Relaxed structures from a DFT study of RuOF adsorbed on Ru(0001)

They can include metastable forms and reference structures, such as a clean host or a free molecule. Learned potentials proposed many of the starting structures, and made any amorphous part.

A slab (FORu65), relaxed in rev-vdW-DF2 with the first 32 atoms held:
67
Lattice="10.8425 0 0 -5.4212 9.3898 0 0 0 22.5" pbc="T T F"
Ru 0 1.565 6
Ru 2.711 1.565 6
Ru 5.421 1.565 6
Ru 8.132 1.565 6
Ru -1.355 3.912 6
Ru 1.355 3.912 6
Ru 4.066 3.912 6
Ru 6.777 3.912 6
Ru -2.711 6.26 6
Ru 0 6.26 6
Ru 2.711 6.26 6
Ru 5.421 6.26 6
Ru -4.066 8.607 6
Ru -1.355 8.607 6
Ru 1.355 8.607 6
Ru 4.066 8.607 6
Ru 1.355 0.783 8.138
Ru 4.066 0.783 8.138
Ru 6.777 0.783 8.138
Ru 9.487 0.783 8.138
Ru 0 3.13 8.138
Ru 2.711 3.13 8.138
Ru 5.421 3.13 8.138
Ru 8.132 3.13 8.138
Ru -1.355 5.477 8.138
Ru 1.355 5.477 8.138
Ru 4.066 5.477 8.138
Ru 6.777 5.477 8.138
Ru -2.711 7.825 8.138
Ru 0 7.825 8.138
Ru 2.711 7.825 8.138
Ru 5.421 7.825 8.138
Ru -2.692 6.264 10.243
Ru 2.704 6.261 10.243
Ru 0.005 1.557 10.267
Ru 2.716 1.555 10.274
Ru 5.427 1.561 10.29
Ru 8.139 1.555 10.275
Ru -1.353 3.908 10.266
Ru 1.363 3.909 10.265
Ru 4.07 3.906 10.274
Ru 6.781 3.906 10.276
Ru 0.007 6.249 10.261
Ru 5.429 6.258 10.267
Ru -4.077 8.6 10.28
Ru -1.343 8.612 10.276
Ru 1.355 8.61 10.275
Ru 4.088 8.598 10.28
Ru 1.358 0.785 12.335
Ru 4.06 0.768 12.332
Ru 6.791 0.771 12.33
Ru 9.492 0.783 12.335
Ru 0.003 3.126 12.326
Ru 2.679 3.116 12.332
Ru 8.161 3.119 12.331
Ru -1.372 5.476 12.325
Ru 1.377 5.474 12.328
Ru 0.001 7.8 12.326
Ru 2.679 7.847 12.321
Ru -2.671 7.851 12.323
Ru 5.421 3.122 12.4
Ru 3.909 5.405 12.363
Ru 6.936 5.409 12.36
Ru 5.423 7.891 12.463
Ru 5.425 5.751 14.146
O 5.426 7.578 14.399
F 5.434 3.76 14.576

A slab (FORu65), relaxed in rev-vdW-DF2 with the first 32 atoms held:
67
Lattice="10.8425 0 0 -5.4212 9.3898 0 0 0 22.5" pbc="T T F"
Ru 0 1.565 6
Ru 2.711 1.565 6
Ru 5.421 1.565 6
Ru 8.132 1.565 6
Ru -1.355 3.912 6
Ru 1.355 3.912 6
Ru 4.066 3.912 6
Ru 6.777 3.912 6
Ru -2.711 6.26 6
Ru 0 6.26 6
Ru 2.711 6.26 6
Ru 5.421 6.26 6
Ru -4.066 8.607 6
Ru -1.355 8.607 6
Ru 1.355 8.607 6
Ru 4.066 8.607 6
Ru 1.355 0.783 8.138
Ru 4.066 0.783 8.138
Ru 6.777 0.783 8.138
Ru 9.487 0.783 8.138
Ru 0 3.13 8.138
Ru 2.711 3.13 8.138
Ru 5.421 3.13 8.138
Ru 8.132 3.13 8.138
Ru -1.355 5.477 8.138
Ru 1.355 5.477 8.138
Ru 4.066 5.477 8.138
Ru 6.777 5.477 8.138
Ru -2.711 7.825 8.138
Ru 0 7.825 8.138
Ru 2.711 7.825 8.138
Ru 5.421 7.825 8.138
Ru 0.006 1.557 10.267
Ru 2.713 1.561 10.269
Ru 5.423 1.565 10.276
Ru 8.131 1.559 10.274
Ru -1.355 3.908 10.268
Ru 1.363 3.911 10.263
Ru 4.067 3.898 10.257
Ru 6.78 3.918 10.267
Ru -2.703 6.272 10.26
Ru 0 6.252 10.265
Ru 2.699 6.266 10.256
Ru 5.437 6.254 10.27
Ru -4.062 8.605 10.263
Ru -1.343 8.615 10.278
Ru 1.357 8.61 10.276
Ru 4.084 8.592 10.278
Ru 1.333 0.748 12.334
Ru 4.074 0.808 12.331
Ru 6.785 0.78 12.332
Ru 9.504 0.77 12.332
Ru 0.006 3.124 12.321
Ru 2.695 3.129 12.331
Ru 8.166 3.095 12.322
Ru -1.363 5.482 12.323
Ru 1.327 5.476 12.33
Ru -2.684 7.841 12.326
Ru -0.01 7.816 12.329
Ru 2.694 7.856 12.34
Ru 5.433 3.177 12.413
Ru 3.905 5.416 12.369
Ru 6.859 5.444 12.414
Ru 5.427 7.894 12.395
O 6.106 4.468 13.984
Ru 5.111 6.118 14.218
F 4.354 7.056 15.654

A slab (FORu65), relaxed in rev-vdW-DF2 with the first 32 atoms held:
67
Lattice="10.8425 0 0 -5.4212 9.3898 0 0 0 22.5" pbc="T T F"
Ru 0 1.565 6
Ru 2.711 1.565 6
Ru 5.421 1.565 6
Ru 8.132 1.565 6
Ru -1.355 3.912 6
Ru 1.355 3.912 6
Ru 4.066 3.912 6
Ru 6.777 3.912 6
Ru -2.711 6.26 6
Ru 0 6.26 6
Ru 2.711 6.26 6
Ru 5.421 6.26 6
Ru -4.066 8.607 6
Ru -1.355 8.607 6
Ru 1.355 8.607 6
Ru 4.066 8.607 6
Ru 1.355 0.783 8.138
Ru 4.066 0.783 8.138
Ru 6.777 0.783 8.138
Ru 9.487 0.783 8.138
Ru 0 3.13 8.138
Ru 2.711 3.13 8.138
Ru 5.421 3.13 8.138
Ru 8.132 3.13 8.138
Ru -1.355 5.477 8.138
Ru 1.355 5.477 8.138
Ru 4.066 5.477 8.138
Ru 6.777 5.477 8.138
Ru -2.711 7.825 8.138
Ru 0 7.825 8.138
Ru 2.711 7.825 8.138
Ru 5.421 7.825 8.138
Ru 0.01 1.564 10.273
Ru 2.711 1.563 10.274
Ru 5.434 1.56 10.27
Ru 8.128 1.561 10.272
Ru -1.35 3.905 10.273
Ru 1.362 3.903 10.273
Ru 4.072 3.904 10.273
Ru 6.782 3.908 10.265
Ru -2.702 6.258 10.264
Ru 0.003 6.264 10.274
Ru 2.715 6.264 10.275
Ru 5.423 6.257 10.266
Ru -4.059 8.594 10.274
Ru -1.357 8.601 10.251
Ru 1.363 8.603 10.267
Ru 4.08 8.604 10.252
Ru 1.356 0.762 12.329
Ru 4.038 0.799 12.319
Ru 9.523 0.804 12.321
Ru -0.002 3.122 12.329
Ru 2.719 3.123 12.329
Ru 5.419 3.14 12.327
Ru 8.141 3.142 12.327
Ru 1.355 5.445 12.341
Ru -1.366 5.462 12.337
Ru 4.077 5.464 12.334
Ru 6.778 5.477 12.328
Ru -2.68 7.817 12.333
Ru 5.396 7.817 12.331
Ru 6.778 0.857 12.398
Ru -0.104 7.753 12.409
Ru 2.819 7.753 12.407
O 6.782 0.612 14.343
Ru 1.36 8.178 14.252
F 1.378 6.838 15.561

A slab (FORu65), relaxed in rev-vdW-DF2 with the first 32 atoms held:
67
Lattice="10.8425 0 0 -5.4212 9.3898 0 0 0 22.5" pbc="T T F"
Ru 0 1.565 6
Ru 2.711 1.565 6
Ru 5.421 1.565 6
Ru 8.132 1.565 6
Ru -1.355 3.912 6
Ru 1.355 3.912 6
Ru 4.066 3.912 6
Ru 6.777 3.912 6
Ru -2.711 6.26 6
Ru 0 6.26 6
Ru 2.711 6.26 6
Ru 5.421 6.26 6
Ru -4.066 8.607 6
Ru -1.355 8.607 6
Ru 1.355 8.607 6
Ru 4.066 8.607 6
Ru 1.355 0.783 8.138
Ru 4.066 0.783 8.138
Ru 6.777 0.783 8.138
Ru 9.487 0.783 8.138
Ru 0 3.13 8.138
Ru 2.711 3.13 8.138
Ru 5.421 3.13 8.138
Ru 8.132 3.13 8.138
Ru -1.355 5.477 8.138
Ru 1.355 5.477 8.138
Ru 4.066 5.477 8.138
Ru 6.777 5.477 8.138
Ru -2.711 7.825 8.138
Ru 0 7.825 8.138
Ru 2.711 7.825 8.138
Ru 5.421 7.825 8.138
Ru 2.718 6.231 10.244
Ru 0.009 1.561 10.261
Ru 2.73 1.574 10.277
Ru 5.431 1.564 10.297
Ru 8.141 1.557 10.281
Ru -1.35 3.907 10.267
Ru 1.357 3.905 10.257
Ru 4.072 3.915 10.284
Ru 6.773 3.908 10.278
Ru -2.711 6.258 10.269
Ru 0.007 6.26 10.261
Ru 5.423 6.277 10.277
Ru -4.066 8.618 10.262
Ru -1.358 8.601 10.267
Ru 1.334 8.625 10.25
Ru 4.079 8.601 10.264
Ru 1.396 0.801 12.324
Ru 4.048 0.772 12.334
Ru -0.019 3.094 12.33
Ru 5.425 3.139 12.341
Ru 8.156 3.143 12.33
Ru 2.713 3.155 12.329
Ru 6.809 5.45 12.329
Ru -1.348 5.476 12.322
Ru 1.339 5.468 12.322
Ru 2.514 7.724 12.309
Ru -2.736 7.829 12.327
Ru -0.035 7.811 12.327
Ru 6.792 0.813 12.397
Ru 9.517 0.884 12.365
Ru 4.092 5.533 12.426
Ru 5.495 7.806 12.458
O 4.716 6.889 14.032
Ru 3.62 8.515 14.132
F 7.551 0.42 14.6

A slab (FORu65), relaxed in rev-vdW-DF2 with the first 32 atoms held:
67
Lattice="10.8425 0 0 -5.4212 9.3898 0 0 0 22.5" pbc="T T F"
Ru 0 1.565 6
Ru 2.711 1.565 6
Ru 5.421 1.565 6
Ru 8.132 1.565 6
Ru -1.355 3.912 6
Ru 1.355 3.912 6
Ru 4.066 3.912 6
Ru 6.777 3.912 6
Ru -2.711 6.26 6
Ru 0 6.26 6
Ru 2.711 6.26 6
Ru 5.421 6.26 6
Ru -4.066 8.607 6
Ru -1.355 8.607 6
Ru 1.355 8.607 6
Ru 4.066 8.607 6
Ru 1.355 0.783 8.138
Ru 4.066 0.783 8.138
Ru 6.777 0.783 8.138
Ru 9.487 0.783 8.138
Ru 0 3.13 8.138
Ru 2.711 3.13 8.138
Ru 5.421 3.13 8.138
Ru 8.132 3.13 8.138
Ru -1.355 5.477 8.138
Ru 1.355 5.477 8.138
Ru 4.066 5.477 8.138
Ru 6.777 5.477 8.138
Ru -2.711 7.825 8.138
Ru 0 7.825 8.138
Ru 2.711 7.825 8.138
Ru 5.421 7.825 8.138
Ru -2.703 6.25 10.248
Ru 0.005 1.562 10.27
Ru 2.716 1.561 10.261
Ru 5.426 1.563 10.269
Ru 8.137 1.556 10.275
Ru -1.352 3.915 10.275
Ru 1.356 3.913 10.267
Ru 4.076 3.914 10.267
Ru 6.779 3.912 10.271
Ru -0.001 6.254 10.275
Ru 2.716 6.257 10.274
Ru 5.429 6.253 10.273
Ru -4.063 8.608 10.256
Ru -1.35 8.608 10.253
Ru 1.367 8.605 10.282
Ru 4.067 8.602 10.28
Ru 1.363 0.781 12.326
Ru 4.064 0.778 12.324
Ru 6.779 0.795 12.326
Ru 9.49 0.797 12.325
Ru 0.028 3.117 12.331
Ru 2.713 3.128 12.32
Ru 5.393 3.117 12.334
Ru 1.331 5.471 12.331
Ru 4.092 5.469 12.332
Ru 0.003 7.819 12.335
Ru 2.711 7.812 12.337
Ru 5.428 7.814 12.338
Ru -2.708 7.944 12.346
Ru 8.134 3.051 12.368
Ru -1.245 5.456 12.463
Ru 6.666 5.452 12.459
O -2.709 4.737 13.758
Ru -2.724 6.626 14.283
F -2.741 7.706 15.801
